Relaxed surfaces of HgSiAl2As4 (I-42m)

Miller indices refer to the conventional cell with roughly a = 5.8 Å, c = 11.2 Å. A slab's termination, or an adsorbate's site, needn't be the most stable one. Unless it was free, the lattice is the bulk crystal's, which may come from another functional.

A (110) slab (6 Al, 12 As, 3 Hg and 3 Si atoms), relaxed in r2SCAN with the first 8 atoms held:
24
Lattice="6.9212 0 0 -2.0843 6.5999 0 0 0 24.5376" pbc="T T F"
Si 0 0 11.161
As -0.042 2.357 11.161
Hg 2.418 3.3 11.161
As 2.577 5.93 11.161
As -0.934 5.757 13.037
Al 3.461 0 13.207
Al -1.042 3.3 13.207
As 3.569 2.457 13.376
As 0.055 2.773 6.904
As 2.209 5.712 6.904
Hg 6.552 0.27 7.487
Si 2.081 3.547 7.629
As 3.615 2.423 8.912
Al -0.995 3.305 9.075
Al 1.385 6.553 9.075
As -0.918 5.745 9.313
As 0.161 2.543 15.222
As 2.461 5.68 15.222
Si 2.405 3.31 15.285
Hg -1.877 6.448 15.462
Al 3.045 0.14 16.828
Al 5.62 3.654 16.828
As 3.407 2.576 17.291
As -0.973 5.785 17.899

A (102) slab (12 Al, 24 As, 6 Hg and 6 Si atoms), relaxed in r2SCAN:
48
Lattice="5.7859 0 0 0 16.08 0 0 0 24.3946" pbc="T T F"
As 1.71 7.933 6.677
As 1.142 3.997 6.853
As 1.45 11.684 7.146
As 1.248 15.669 7.077
Hg 2.515 1.883 7.524
Al 2.48 5.817 7.642
Si 2.587 9.757 7.724
Al 2.554 13.781 7.834
Hg 0.199 7.704 8.938
Al 0.145 3.714 9.052
As 4.58 13.828 9.111
Si 0.112 15.807 9.106
As 4.541 1.665 9.232
As 4.34 5.639 9.24
As 4.335 9.788 9.229
Al 0.051 11.742 9.186
As 1.656 3.736 11.055
As 1.38 15.851 11.12
Al 3 1.651 11.177
Si 3.012 5.676 11.209
As 1.65 7.603 11.213
As 1.421 11.588 11.231
Hg 2.981 13.759 11.249
Al 2.972 9.672 11.296
Hg 0.088 3.54 13.146
Al 0.079 7.627 13.099
As 4.314 5.711 13.164
As 4.543 9.696 13.181
Si 0.119 11.623 13.186
Al 0.107 15.648 13.218
As 4.273 1.448 13.274
As 4.549 13.563 13.34
Al 2.944 5.557 15.209
As 1.442 7.511 15.166
As 1.447 11.66 15.155
As 1.648 15.634 15.163
Si 3.005 1.492 15.289
As 1.687 3.471 15.284
Al 3.038 13.585 15.342
Hg 3.092 9.595 15.457
Al 5.447 3.518 16.56
Si 5.48 7.542 16.671
Al 5.373 11.482 16.753
Hg 5.408 15.416 16.87
As 4.343 5.615 17.248
As 4.141 1.63 17.318
As 4.034 13.302 17.542
As 4.603 9.366 17.717

A (103) slab (16 Al, 32 As, 8 Hg and 8 Si atoms), relaxed in r2SCAN with the first 22 atoms held:
64
Lattice="10.7171 0 0 3.1237 11.1423 0 0 0 26.6602" pbc="T T F"
As 4.227 0.442 11.412
As 5.789 6.013 11.412
Hg 7.378 3.941 11.765
Hg 8.939 9.512 11.765
As 9.812 4.885 12.118
As 11.374 10.456 12.118
Al 11.174 2.876 12.548
Al 12.736 8.447 12.548
As 2.795 3.599 12.848
As 4.356 9.17 12.848
Si 4.254 1.812 13.33
Si 5.816 7.383 13.33
As 6.43 2.58 13.812
As 7.991 8.151 13.812
Al 8.051 0.748 14.113
Al 9.613 6.319 14.113
As 10.259 1.755 14.543
As 11.82 7.326 14.543
Hg 2.692 5.254 14.895
Hg 4.254 10.825 14.895
As 3.565 0.627 15.248
As 5.126 6.198 15.248
As 5.024 0.233 7.474
As 6.12 5.212 7.737
Si 2.792 0.101 7.993
As 10.526 4.641 8.083
As 11.91 10.537 8.081
Hg 1.3 2.367 8.36
Al 8.155 4.079 8.509
Al 9.644 9.722 8.503
As 4.156 3.926 8.734
As 5.238 9.205 8.93
Hg 2.594 8.596 8.972
Al 6.587 7.052 9.339
Al 5.092 1.771 9.441
As 8.971 7.71 9.644
As 7.469 2.197 9.807
Si 10.53 5.92 10.103
Si 8.96 0.45 10.186
As 0.393 1.261 10.705
As 1.965 6.766 10.676
Al 3.655 4.938 10.911
Al 5.121 10.583 11.017
Al 8.113 9.763 15.647
Al 6.369 4.165 15.729
As 8.735 4.882 15.978
As 10.446 10.472 15.985
Si 10.089 3.015 16.536
Si 11.906 8.671 16.499
As 1.581 3.787 16.904
As 3.421 9.349 16.964
Al 3.43 2.217 17.206
Al 5.06 7.497 17.322
Hg 9.287 6.727 17.704
As 7.295 8.645 17.734
As 5.406 3.513 17.875
Al 2.228 5.754 18.118
Al 0.472 0.256 18.213
Hg 6.922 0.806 18.274
As 9.416 1.933 18.554
As 11.484 7.667 18.597
Si 7.614 10.773 18.648
As 4.517 5.648 18.917
As 2.655 0.908 19.194

A (100) slab (8 Al, 16 As, 4 Hg and 4 Si atoms), relaxed in r2SCAN:
32
Lattice="5.7859 0 0 0 11.165 0 0 0 25.4723" pbc="T T F"
Hg 2.893 5.583 6.658
As 0.956 0.858 7.139
As 4.83 10.307 7.139
Si 2.893 0 8.411
Al 0.252 2.332 8.977
Al 5.534 8.833 8.977
As 3.971 1.536 9.829
As 1.42 4.301 9.809
As 4.365 6.864 9.809
As 1.815 9.629 9.829
Hg 0 0 11.197
Si 0 5.583 11.221
Al 2.739 2.956 11.372
Al 3.047 8.209 11.372
As 4.431 4.196 12.623
As 1.355 6.969 12.623
As 1.538 1.387 12.849
As 4.248 9.778 12.849
Al 5.632 2.626 14.1
Al 0.154 8.539 14.1
Si 2.893 0 14.251
Hg 2.893 5.583 14.275
As 1.078 4.046 15.644
As 4.708 7.119 15.644
As 4.313 1.282 15.663
As 1.473 9.883 15.663
Al 3.145 3.251 16.495
Al 2.641 7.914 16.495
Si 0 5.583 17.061
As 3.849 4.725 18.333
As 1.937 6.44 18.333
Hg 0 0 18.815
